Relaxed point defects in Ga2O3 (C2/m)

Each is one defect in a periodic cell, named by the atoms that it adds and removes. Nearby atoms may have rearranged, and its site needn't be the most stable one. Unless it was free, the lattice is the bulk crystal's, which may come from another functional.

V in place of one Ga atom (Ga31O48V, atomic moments summing to 1.9 μB), loosely relaxed in r2SCAN:
80
Lattice="7.5162 1.5195 -5.6376 -6.1277 7.5977 -0.0024 4.7393 7.5977 5.6424" pbc="T T T"
O 3.42 6.071 -5.286
Ga 5.313 3.037 -4.595
Ga 5.31 6.068 -4.593
O 7.221 3.04 -4.267
O 1.091 7.599 -4.27
Ga 8.218 4.558 -3.973
Ga 2.085 6.078 -3.981
Ga 2.089 9.118 -3.983
O 4.95 1.518 -3.44
O 4.952 4.551 -3.433
O 4.95 7.572 -3.414
O 2.564 3.043 -2.209
O 2.561 6.078 -2.208
O 8.69 7.598 -2.2
O 2.563 9.114 -2.208
O 2.567 12.155 -2.203
Ga 5.427 4.553 -1.66
Ga -0.704 6.067 -1.669
Ga -0.704 9.116 -1.67
Ga 5.431 7.589 -1.648
Ga 5.429 10.637 -1.65
O 0.3 4.553 -1.377
O 6.427 6.069 -1.365
O 0.289 7.593 -1.375
O 6.426 9.114 -1.371
O 0.299 10.632 -1.379
O 6.425 12.157 -1.368
Ga 2.201 7.596 -1.051
Ga 2.205 1.525 -1.049
Ga 2.207 4.56 -1.047
Ga 8.334 6.076 -1.041
Ga 8.332 9.117 -1.039
Ga 2.205 10.634 -1.049
O 4.092 4.566 -0.354
O -2.038 6.032 -0.366
O 4.09 7.598 -0.35
O 10.22 9.115 -0.353
O -2.038 9.157 -0.367
O 4.091 13.675 -0.354
O 4.09 10.633 -0.349
O 2.038 6.079 0.35
O -4.11 7.595 0.33
O 2.037 9.116 0.35
O 2.033 3.042 0.353
O 8.165 7.596 0.357
O 8.162 10.634 0.356
O 2.035 12.154 0.354
Ga 3.927 6.082 1.045
V -2.189 7.595 1.028
Ga 3.925 9.117 1.048
Ga -2.206 10.642 1.042
Ga 3.919 12.152 1.046
Ga 3.923 15.194 1.044
O -0.296 4.556 1.378
O 5.834 6.084 1.379
O -0.271 7.597 1.366
O 5.833 9.117 1.377
O -0.296 10.641 1.374
O 5.826 12.156 1.375
Ga 0.715 6.066 1.663
Ga 6.834 7.601 1.669
Ga 0.711 9.13 1.661
Ga 6.827 10.639 1.663
Ga 0.701 12.161 1.66
O 3.561 4.564 2.204
O 3.56 7.598 2.204
O -2.568 9.14 2.223
O 3.561 10.633 2.207
O 3.562 13.674 2.201
O 1.173 9.113 3.435
O 1.174 12.15 3.432
O 1.185 15.194 3.437
Ga 4.038 7.593 3.977
Ga 4.041 10.632 3.98
Ga -2.091 12.153 3.973
O 5.036 9.112 4.262
O -1.093 13.671 4.26
Ga 0.816 10.633 4.594
Ga 0.815 13.667 4.59
O 2.703 10.626 5.284

V in place of one Ga atom (Ga31O48V, charge +1, atomic moments summing to 0.9 μB), loosely relaxed in r2SCAN:
80
Lattice="7.5162 1.5195 -5.6376 -6.1277 7.5977 -0.0024 4.7393 7.5977 5.6424" pbc="T T T"
O 3.427 6.097 -5.283
Ga 5.303 3.037 -4.596
Ga 5.311 6.051 -4.621
O 7.214 3.042 -4.272
O 1.086 7.602 -4.271
Ga 8.208 4.561 -3.975
Ga 2.078 6.08 -3.984
Ga 2.064 9.12 -3.968
O 4.938 1.521 -3.436
O 4.948 4.565 -3.442
O 5.008 7.643 -3.439
O 2.575 3.049 -2.204
O 2.578 6.092 -2.215
O 8.671 7.608 -2.211
O 2.577 9.123 -2.207
O 2.573 12.152 -2.21
Ga 5.421 4.556 -1.667
Ga -0.699 6.074 -1.67
Ga -0.707 9.114 -1.672
Ga 5.432 7.598 -1.618
Ga 5.427 10.638 -1.616
O 0.301 4.559 -1.37
O 6.422 6.076 -1.393
O 0.291 7.597 -1.368
O 6.428 9.119 -1.385
O 0.288 10.633 -1.377
O 6.418 12.161 -1.383
Ga 2.207 1.538 -1.055
Ga 2.21 4.572 -1.056
Ga 2.203 7.602 -1.056
Ga 8.331 6.078 -1.043
Ga 8.332 9.118 -1.031
Ga 2.196 10.64 -1.045
O 4.088 4.572 -0.357
O 10.213 9.12 -0.352
O 4.084 13.68 -0.354
O -2.03 6.076 -0.34
O 4.084 7.603 -0.346
O -2.032 9.124 -0.336
O 4.08 10.632 -0.344
O 2.031 6.088 0.349
O 2.026 9.11 0.35
O 8.158 10.646 0.35
O 2.029 12.156 0.349
O 2.043 3.027 0.365
O -4.047 7.599 0.403
O 8.157 7.599 0.355
Ga -2.201 10.671 1.024
Ga 3.915 15.196 1.044
Ga 3.923 6.087 1.053
V -2.184 7.599 1.069
Ga 3.92 9.119 1.062
Ga 3.911 12.156 1.053
O -0.333 7.598 1.327
O -0.306 4.561 1.369
O 5.831 6.09 1.377
O 5.833 9.121 1.377
O -0.306 10.644 1.377
O 5.823 12.159 1.373
Ga 0.717 6.058 1.657
Ga 6.834 7.606 1.679
Ga 0.71 9.143 1.653
Ga 6.827 10.644 1.665
Ga 0.699 12.168 1.659
O 3.557 4.562 2.207
O 3.555 7.599 2.211
O -2.509 9.076 2.199
O 3.554 10.635 2.211
O 3.552 13.678 2.206
O 1.151 9.103 3.422
O 1.176 12.153 3.433
O 1.178 15.198 3.459
Ga 4.035 7.599 3.982
Ga 4.047 10.632 3.979
Ga -2.095 12.165 3.98
O 5.044 9.112 4.28
O -1.09 13.681 4.277
Ga 0.813 10.63 4.582
Ga 0.814 13.662 4.583
O 2.698 10.631 5.274

V in place of one Ga atom (Ga31O48V, charge -2, atomic moments summing to 3.5 μB), loosely relaxed in r2SCAN:
80
Lattice="7.5162 1.5195 -5.6376 -6.1277 7.5977 -0.0024 4.7393 7.5977 5.6424" pbc="T T T"
O 3.406 6.05 -5.295
Ga 5.317 3.033 -4.591
Ga 5.309 6.076 -4.583
O 7.222 3.04 -4.25
O 1.09 7.596 -4.257
Ga 8.235 4.555 -3.97
Ga 2.096 6.081 -3.974
Ga 2.112 9.116 -3.984
O 4.953 1.516 -3.436
O 4.947 4.538 -3.43
O 4.878 7.497 -3.397
O 2.555 3.046 -2.215
O 2.549 6.075 -2.196
O 8.723 7.587 -2.183
O 2.561 9.111 -2.201
O 2.565 12.162 -2.194
Ga 5.433 4.558 -1.66
Ga -0.715 6.072 -1.657
Ga 5.419 7.588 -1.678
Ga -0.707 9.124 -1.659
Ga 5.419 10.636 -1.687
O 0.3 4.556 -1.385
O 6.433 6.074 -1.353
O 0.289 7.596 -1.378
O 6.422 9.113 -1.372
O 0.312 10.639 -1.382
O 6.43 12.15 -1.367
Ga 2.21 1.518 -1.046
Ga 2.205 4.557 -1.045
Ga 8.337 6.077 -1.035
Ga 2.198 7.595 -1.04
Ga 8.334 9.117 -1.05
Ga 2.215 10.634 -1.049
O 4.098 4.574 -0.355
O -2.05 5.978 -0.389
O -2.049 9.213 -0.398
O 4.095 7.6 -0.346
O 10.228 9.113 -0.345
O 4.1 10.637 -0.347
O 4.1 13.672 -0.347
O 2.02 3.062 0.336
O 2.045 6.075 0.349
O -4.185 7.596 0.275
O 2.047 9.128 0.349
O 8.168 7.598 0.355
O 8.164 10.625 0.355
O 2.04 12.155 0.355
Ga 3.928 6.084 1.041
V -2.22 7.595 0.991
Ga 3.929 9.12 1.042
Ga -2.207 10.634 1.039
Ga 3.925 12.155 1.046
Ga 3.927 15.194 1.05
O -0.288 4.552 1.392
O 5.835 6.082 1.378
O -0.21 7.596 1.423
O 5.832 9.117 1.376
O -0.288 10.638 1.377
O 5.828 12.16 1.378
Ga 0.723 6.07 1.677
Ga 6.837 7.6 1.664
Ga 0.722 9.121 1.673
Ga 6.828 10.641 1.658
Ga 0.704 12.157 1.662
O 3.562 4.572 2.197
O 3.564 7.601 2.202
O -2.642 9.214 2.231
O 3.563 10.638 2.205
O 3.563 13.674 2.202
O 1.172 12.146 3.431
O 1.195 15.191 3.424
O 1.206 9.125 3.45
Ga 4.041 7.591 3.978
Ga 4.034 10.637 3.983
Ga -2.092 12.142 3.968
O 5.034 9.118 4.245
O -1.094 13.662 4.243
Ga 0.818 10.635 4.601
Ga 0.818 13.672 4.6
O 2.709 10.62 5.298

V in place of one Ga atom (Ga31O48V, charge -1, atomic moments summing to 2.7 μB), loosely relaxed in r2SCAN:
80
Lattice="7.5162 1.5195 -5.6376 -6.1277 7.5977 -0.0024 4.7393 7.5977 5.6424" pbc="T T T"
O 3.412 6.06 -5.286
Ga 5.316 3.035 -4.593
Ga 5.311 6.076 -4.58
O 7.222 3.04 -4.257
O 1.089 7.596 -4.264
Ga 8.226 4.558 -3.968
Ga 2.09 6.078 -3.977
Ga 2.103 9.116 -3.991
O 4.951 1.514 -3.439
O 4.949 4.54 -3.431
O 4.905 7.526 -3.402
O 2.555 3.047 -2.211
O 2.551 6.075 -2.201
O 8.712 7.588 -2.187
O 2.557 9.11 -2.209
O 2.567 12.156 -2.196
Ga 5.431 4.554 -1.661
Ga -0.715 6.067 -1.66
Ga 5.428 7.583 -1.667
Ga -0.71 9.12 -1.663
Ga 5.428 10.639 -1.673
O 0.3 4.556 -1.381
O 6.436 6.067 -1.352
O 0.285 7.593 -1.387
O 6.424 9.112 -1.373
O 0.307 10.633 -1.383
O 6.431 12.155 -1.36
Ga 2.212 10.631 -1.05
Ga 2.206 1.523 -1.046
Ga 2.206 4.559 -1.041
Ga 8.339 6.075 -1.035
Ga 2.197 7.595 -1.045
Ga 8.334 9.118 -1.047
O 4.098 4.574 -0.355
O -2.051 5.991 -0.381
O -2.049 9.201 -0.386
O 4.1 13.669 -0.351
O 4.095 7.602 -0.35
O 10.226 9.112 -0.349
O 4.101 10.635 -0.349
O 2.023 3.054 0.347
O 2.042 6.075 0.347
O -4.151 7.595 0.288
O 2.045 9.126 0.346
O 8.165 7.598 0.358
O 8.161 10.627 0.357
O 2.038 12.152 0.356
Ga 3.927 6.087 1.039
V -2.207 7.596 1.018
Ga 3.925 9.12 1.044
Ga -2.207 10.639 1.043
Ga 3.921 12.149 1.045
Ga 3.925 15.189 1.045
O -0.287 4.559 1.389
O 5.834 6.087 1.378
O -0.224 7.598 1.372
O 5.832 9.118 1.375
O -0.289 10.636 1.373
O 5.824 12.157 1.379
Ga 0.721 6.077 1.674
Ga 6.837 7.603 1.67
Ga 0.719 9.119 1.67
Ga 6.826 10.641 1.662
Ga 0.699 12.158 1.66
O 3.561 4.576 2.197
O 3.563 7.603 2.205
O -2.609 9.189 2.229
O 3.559 10.635 2.209
O 3.559 13.669 2.202
O 1.193 9.125 3.448
O 1.169 12.148 3.429
O 1.196 15.194 3.432
Ga 4.043 7.592 3.979
Ga 4.034 10.637 3.985
Ga -2.091 12.144 3.965
O 5.034 9.119 4.25
O -1.095 13.664 4.247
Ga 0.819 10.638 4.602
Ga 0.815 13.669 4.595
O 2.707 10.623 5.297

V in place of one Ga atom (Ga31O48V, charge +2), loosely relaxed in HSE06:
80
Lattice="7.5162 1.5195 -5.6376 -6.1277 7.5977 -0.0024 4.7393 7.5977 5.6424" pbc="T T T"
O 3.458 6.11 -5.276
Ga 5.343 5.985 -4.721
Ga 5.303 3.009 -4.597
O 7.217 3.04 -4.283
O 1.096 7.595 -4.285
Ga 8.205 4.554 -3.982
Ga 2.086 6.078 -3.999
Ga 2.04 9.117 -3.954
O 4.969 4.569 -3.476
O 4.958 1.509 -3.428
O 5.021 7.752 -3.421
O 2.561 3.05 -2.206
O 2.568 6.106 -2.227
O 8.647 7.596 -2.226
O 2.552 9.13 -2.202
O 2.548 12.147 -2.217
Ga 5.424 4.556 -1.706
Ga -0.692 6.085 -1.657
Ga -0.705 9.104 -1.659
Ga 5.466 7.595 -1.525
Ga 5.46 10.632 -1.52
O 0.297 4.565 -1.358
O 6.417 6.071 -1.418
O 0.294 7.599 -1.36
O 6.436 9.114 -1.362
O 0.265 10.635 -1.374
O 6.415 12.157 -1.405
Ga 2.212 1.539 -1.067
Ga 2.204 4.592 -1.09
Ga 8.338 6.067 -1.05
Ga 2.197 7.61 -1.057
Ga 8.36 9.1 -1.044
Ga 2.178 10.644 -1.045
O 4.086 4.582 -0.398
O 10.22 9.112 -0.36
O 4.085 13.671 -0.365
O -2.031 6.11 -0.327
O 4.076 7.605 -0.342
O -2.035 9.074 -0.321
O 4.07 10.628 -0.342
O 8.165 10.643 0.341
O 2.069 3.007 0.387
O 2.03 6.086 0.356
O 8.159 7.589 0.356
O 2.017 9.107 0.363
O 2.021 12.148 0.353
O -4.018 7.594 0.456
Ga -2.181 10.733 0.938
Ga 3.918 15.184 1.05
Ga 3.918 6.101 1.073
Ga 3.914 9.12 1.084
Ga 3.915 12.165 1.065
V -2.238 7.597 1.185
O -0.38 7.587 1.335
O -0.317 4.56 1.364
O 5.833 6.088 1.359
O 5.842 9.118 1.373
O -0.331 10.625 1.374
O 5.843 12.155 1.354
Ga 0.706 6.054 1.643
Ga 0.691 9.128 1.638
Ga 0.679 12.158 1.644
Ga 6.833 7.6 1.678
Ga 6.835 10.639 1.658
O 3.583 4.551 2.195
O 3.582 7.602 2.228
O -2.494 8.955 2.222
O 3.584 10.64 2.209
O 3.575 13.676 2.217
O 1.124 9.084 3.402
O 1.151 12.137 3.417
O 1.146 15.191 3.464
Ga 4.059 7.597 3.996
Ga 4.078 10.631 3.963
Ga -2.097 12.163 3.972
O 5.054 9.112 4.291
O -1.088 13.669 4.278
Ga 0.819 10.607 4.549
Ga 0.816 13.645 4.562
O 2.706 10.616 5.228

V in place of one Ga atom (Ga31O48V, charge +1, atomic moments summing to 1 μB), loosely relaxed in HSE06:
80
Lattice="7.5162 1.5195 -5.6376 -6.1277 7.5977 -0.0024 4.7393 7.5977 5.6424" pbc="T T T"
O 3.432 6.097 -5.275
Ga 5.305 3.036 -4.597
Ga 5.319 6.054 -4.618
O 7.22 3.038 -4.273
O 1.092 7.602 -4.272
Ga 8.206 4.557 -3.975
Ga 2.078 6.078 -3.985
Ga 2.065 9.119 -3.967
O 4.957 1.518 -3.438
O 4.965 4.566 -3.444
O 5.019 7.657 -3.443
O 2.558 3.05 -2.204
O 2.559 6.093 -2.215
O 8.655 7.607 -2.211
O 2.557 9.12 -2.206
O 2.554 12.153 -2.209
Ga 5.423 4.56 -1.67
Ga -0.696 6.078 -1.67
Ga -0.702 9.117 -1.673
Ga 5.433 7.602 -1.62
Ga 5.428 10.638 -1.62
O 0.294 4.562 -1.37
O 6.416 6.08 -1.39
O 0.284 7.6 -1.368
O 6.421 9.12 -1.382
O 0.281 10.637 -1.376
O 6.413 12.159 -1.386
Ga 2.202 1.542 -1.055
Ga 2.205 4.573 -1.057
Ga 2.198 7.602 -1.052
Ga 8.329 6.078 -1.043
Ga 8.33 9.116 -1.033
Ga 2.193 10.64 -1.047
O 4.09 4.569 -0.36
O 4.085 7.604 -0.354
O 10.216 9.119 -0.358
O 4.082 10.634 -0.354
O 4.088 13.679 -0.364
O -2.027 6.088 -0.339
O -2.027 9.11 -0.336
O 2.041 3.029 0.37
O 2.027 6.087 0.358
O -4.032 7.598 0.415
O 8.152 7.599 0.362
O 2.024 9.111 0.358
O 8.156 10.643 0.355
O 2.027 12.154 0.355
Ga -2.201 10.667 1.025
Ga 3.917 15.192 1.041
Ga 3.926 6.091 1.054
V -2.184 7.598 1.068
Ga 3.925 9.121 1.058
Ga 3.916 12.158 1.051
O -0.347 7.599 1.33
O -0.297 4.563 1.371
O 5.837 6.085 1.379
O 5.839 9.12 1.381
O -0.303 10.637 1.374
O 5.831 12.158 1.372
Ga 0.713 6.063 1.659
Ga 6.831 7.603 1.681
Ga 0.709 9.137 1.656
Ga 6.826 10.642 1.664
Ga 0.695 12.162 1.659
O 3.575 4.562 2.203
O 3.573 7.604 2.211
O -2.496 9.061 2.194
O 3.573 10.636 2.21
O 3.569 13.677 2.208
O 1.137 9.104 3.422
O 1.161 12.149 3.433
O 1.16 15.198 3.463
Ga 4.039 7.601 3.982
Ga 4.048 10.637 3.978
Ga -2.092 12.164 3.977
O 5.038 9.116 4.279
O -1.094 13.681 4.276
Ga 0.809 10.628 4.584
Ga 0.81 13.657 4.581
O 2.699 10.637 5.27

V in place of one Ga atom (Ga31O48V, atomic moments summing to 1.9 μB), loosely relaxed in HSE06:
80
Lattice="7.5162 1.5195 -5.6376 -6.1277 7.5977 -0.0024 4.7393 7.5977 5.6424" pbc="T T T"
O 3.422 6.073 -5.278
Ga 5.315 3.037 -4.596
Ga 5.315 6.073 -4.589
O 7.226 3.037 -4.268
O 1.096 7.594 -4.27
Ga 8.216 4.556 -3.973
Ga 2.086 6.074 -3.98
Ga 2.085 9.114 -3.985
O 4.97 1.515 -3.441
O 4.97 4.552 -3.435
O 4.964 7.579 -3.418
O 2.547 3.042 -2.208
O 2.541 6.078 -2.206
O 8.675 7.595 -2.198
O 2.544 9.111 -2.211
O 2.548 12.154 -2.203
Ga 5.431 4.557 -1.662
Ga -0.701 6.069 -1.668
Ga 5.431 7.591 -1.652
Ga -0.701 9.122 -1.671
Ga 5.431 10.64 -1.655
O 0.293 4.554 -1.376
O 6.424 6.073 -1.364
O 0.279 7.596 -1.374
O 6.418 9.115 -1.374
O 0.295 10.636 -1.378
O 6.421 12.158 -1.368
Ga 2.2 1.526 -1.05
Ga 2.204 4.559 -1.047
Ga 8.333 6.075 -1.04
Ga 2.197 7.595 -1.048
Ga 8.329 9.116 -1.042
Ga 2.205 10.633 -1.05
O 4.096 4.564 -0.36
O -2.036 6.043 -0.368
O 4.091 7.6 -0.357
O -2.035 9.147 -0.368
O 10.222 9.114 -0.358
O 4.095 10.634 -0.357
O 4.096 13.672 -0.363
O -4.102 7.595 0.338
O 2.03 3.041 0.359
O 2.034 6.077 0.357
O 8.16 7.597 0.363
O 2.036 9.118 0.355
O 8.16 10.632 0.363
O 2.034 12.152 0.36
Ga 3.928 6.084 1.043
V -2.186 7.594 1.026
Ga 3.927 9.118 1.047
Ga -2.205 10.641 1.044
Ga 3.923 12.152 1.046
Ga 3.925 15.19 1.041
O -0.286 4.559 1.379
O 5.838 6.081 1.378
O -0.274 7.598 1.37
O 5.838 9.115 1.377
O -0.29 10.634 1.373
O 5.833 12.154 1.375
Ga 0.713 6.072 1.666
Ga 6.831 7.598 1.669
Ga 0.712 9.123 1.664
Ga 6.825 10.637 1.663
Ga 0.697 12.157 1.66
O 3.579 4.566 2.201
O 3.577 7.6 2.205
O -2.552 9.134 2.216
O 3.576 10.634 2.208
O 3.579 13.672 2.203
O 1.158 9.116 3.437
O 1.157 12.149 3.432
O 1.169 15.194 3.439
Ga 4.04 7.596 3.977
Ga 4.039 10.634 3.98
Ga -2.087 12.153 3.971
O 5.03 9.116 4.262
O -1.099 13.673 4.26
Ga 0.814 10.634 4.597
Ga 0.81 13.666 4.589
O 2.704 10.631 5.283

V in place of one Ga atom (Ga31O48V, charge -2, atomic moments summing to 3.4 μB), relaxed in HSE06:
80
Lattice="7.5162 1.5195 -5.6376 -6.1277 7.5977 -0.0024 4.7393 7.5977 5.6424" pbc="T T T"
O 3.405 6.052 -5.289
Ga 5.322 3.034 -4.593
Ga 5.315 6.078 -4.582
O 7.23 3.039 -4.251
O 1.097 7.593 -4.256
Ga 8.23 4.556 -3.968
Ga 2.096 6.077 -3.972
Ga 2.107 9.114 -3.988
O 4.974 1.515 -3.438
O 4.966 4.537 -3.432
O 4.891 7.488 -3.393
O 2.535 3.045 -2.216
O 2.528 6.072 -2.196
O 8.707 7.586 -2.182
O 2.543 9.109 -2.204
O 2.546 12.161 -2.192
Ga 5.436 4.561 -1.663
Ga -0.714 6.07 -1.659
Ga 5.422 7.587 -1.677
Ga -0.706 9.128 -1.661
Ga 5.424 10.64 -1.685
O 0.292 4.555 -1.383
O 6.432 6.075 -1.351
O 0.276 7.598 -1.371
O 6.416 9.114 -1.377
O 0.307 10.641 -1.379
O 6.426 12.154 -1.363
Ga 8.331 9.118 -1.051
Ga 2.205 1.518 -1.047
Ga 2.201 4.553 -1.043
Ga 8.337 6.077 -1.033
Ga 2.194 7.593 -1.04
Ga 2.215 10.633 -1.049
O 4.103 4.572 -0.361
O -2.052 5.977 -0.397
O 4.097 7.602 -0.354
O 10.232 9.112 -0.35
O -2.049 9.215 -0.402
O 4.104 10.637 -0.354
O 4.106 13.668 -0.355
O 2.013 3.06 0.343
O -4.186 7.595 0.274
O 2.042 6.072 0.354
O 8.167 7.599 0.362
O 2.046 9.128 0.352
O 8.162 10.624 0.362
O 2.037 12.156 0.361
Ga 3.929 6.085 1.037
V -2.215 7.595 0.999
Ga 3.93 9.12 1.04
Ga -2.206 10.632 1.043
Ga 3.928 12.154 1.046
Ga 3.933 15.191 1.048
O -0.28 4.557 1.393
O 5.839 6.08 1.375
O -0.2 7.597 1.43
O 5.837 9.115 1.373
O -0.284 10.632 1.374
O 5.834 12.157 1.378
Ga 0.725 6.074 1.679
Ga 6.834 7.598 1.663
Ga 0.726 9.12 1.677
Ga 6.826 10.638 1.658
Ga 0.699 12.153 1.661
O 3.58 4.576 2.193
O 3.577 7.603 2.202
O -2.628 9.223 2.238
O 3.577 10.638 2.205
O 3.58 13.673 2.202
O 1.152 12.146 3.429
O 1.183 15.193 3.422
O 1.189 9.13 3.454
Ga 4.044 7.594 3.977
Ga 4.031 10.638 3.981
Ga -2.089 12.144 3.963
O 5.028 9.122 4.243
O -1.1 13.665 4.242
Ga 0.816 10.639 4.604
Ga 0.815 13.673 4.596
O 2.71 10.622 5.294

V in place of one Ga atom (Ga31O48V, charge -1, atomic moments summing to 2.7 μB), relaxed in HSE06:
80
Lattice="7.5162 1.5195 -5.6376 -6.1277 7.5977 -0.0024 4.7393 7.5977 5.6424" pbc="T T T"
O 3.407 6.052 -5.282
Ga 5.324 3.033 -4.592
Ga 5.317 6.077 -4.581
O 7.232 3.041 -4.256
O 1.099 7.59 -4.26
Ga 8.226 4.557 -3.97
Ga 2.092 6.075 -3.974
Ga 2.1 9.113 -3.991
O 4.98 1.515 -3.438
O 4.973 4.534 -3.43
O 4.9 7.484 -3.391
O 2.528 3.046 -2.216
O 2.521 6.073 -2.197
O 8.7 7.584 -2.18
O 2.535 9.109 -2.208
O 2.541 12.158 -2.195
Ga 5.439 4.56 -1.661
Ga -0.713 6.07 -1.657
Ga 5.426 7.584 -1.675
Ga -0.706 9.13 -1.658
Ga 5.429 10.642 -1.681
O 0.288 4.556 -1.38
O 0.272 7.598 -1.373
O 6.414 9.113 -1.373
O 0.305 10.64 -1.378
O 6.425 12.155 -1.353
O 6.43 6.073 -1.344
Ga 8.327 9.116 -1.05
Ga 2.211 10.633 -1.051
Ga 2.199 1.518 -1.048
Ga 2.197 4.553 -1.043
Ga 8.334 6.074 -1.034
Ga 2.19 7.595 -1.042
O 4.099 4.574 -0.367
O -2.059 5.97 -0.403
O 4.094 7.601 -0.357
O 10.227 9.112 -0.357
O -2.056 9.222 -0.408
O 4.102 10.637 -0.356
O 4.101 13.67 -0.359
O 2.019 3.059 0.349
O -4.19 7.594 0.274
O 2.048 6.071 0.355
O 8.171 7.598 0.368
O 2.052 9.132 0.354
O 8.164 10.623 0.368
O 2.043 12.157 0.369
Ga 3.934 6.084 1.036
V -2.212 7.596 0.998
Ga 3.932 9.119 1.041
Ga -2.2 10.635 1.044
Ga 3.931 12.154 1.047
Ga 3.936 15.192 1.048
O -0.275 4.558 1.389
O 5.844 6.083 1.373
O -0.188 7.598 1.419
O 5.84 9.114 1.369
O -0.275 10.633 1.371
O 5.835 12.155 1.377
Ga 0.725 6.074 1.678
Ga 6.833 7.599 1.663
Ga 0.726 9.12 1.677
Ga 6.823 10.637 1.659
Ga 0.696 12.155 1.659
O 3.587 4.579 2.197
O 3.583 7.602 2.203
O -2.614 9.229 2.241
O 3.581 10.637 2.205
O 3.585 13.673 2.202
O 1.144 12.146 3.428
O 1.179 15.194 3.422
O 1.18 9.13 3.457
Ga 4.047 7.594 3.977
Ga 4.034 10.64 3.982
Ga -2.086 12.144 3.965
O 5.022 9.122 4.244
O -1.105 13.665 4.244
Ga 0.813 10.642 4.606
Ga 0.81 13.674 4.595
O 2.707 10.618 5.288
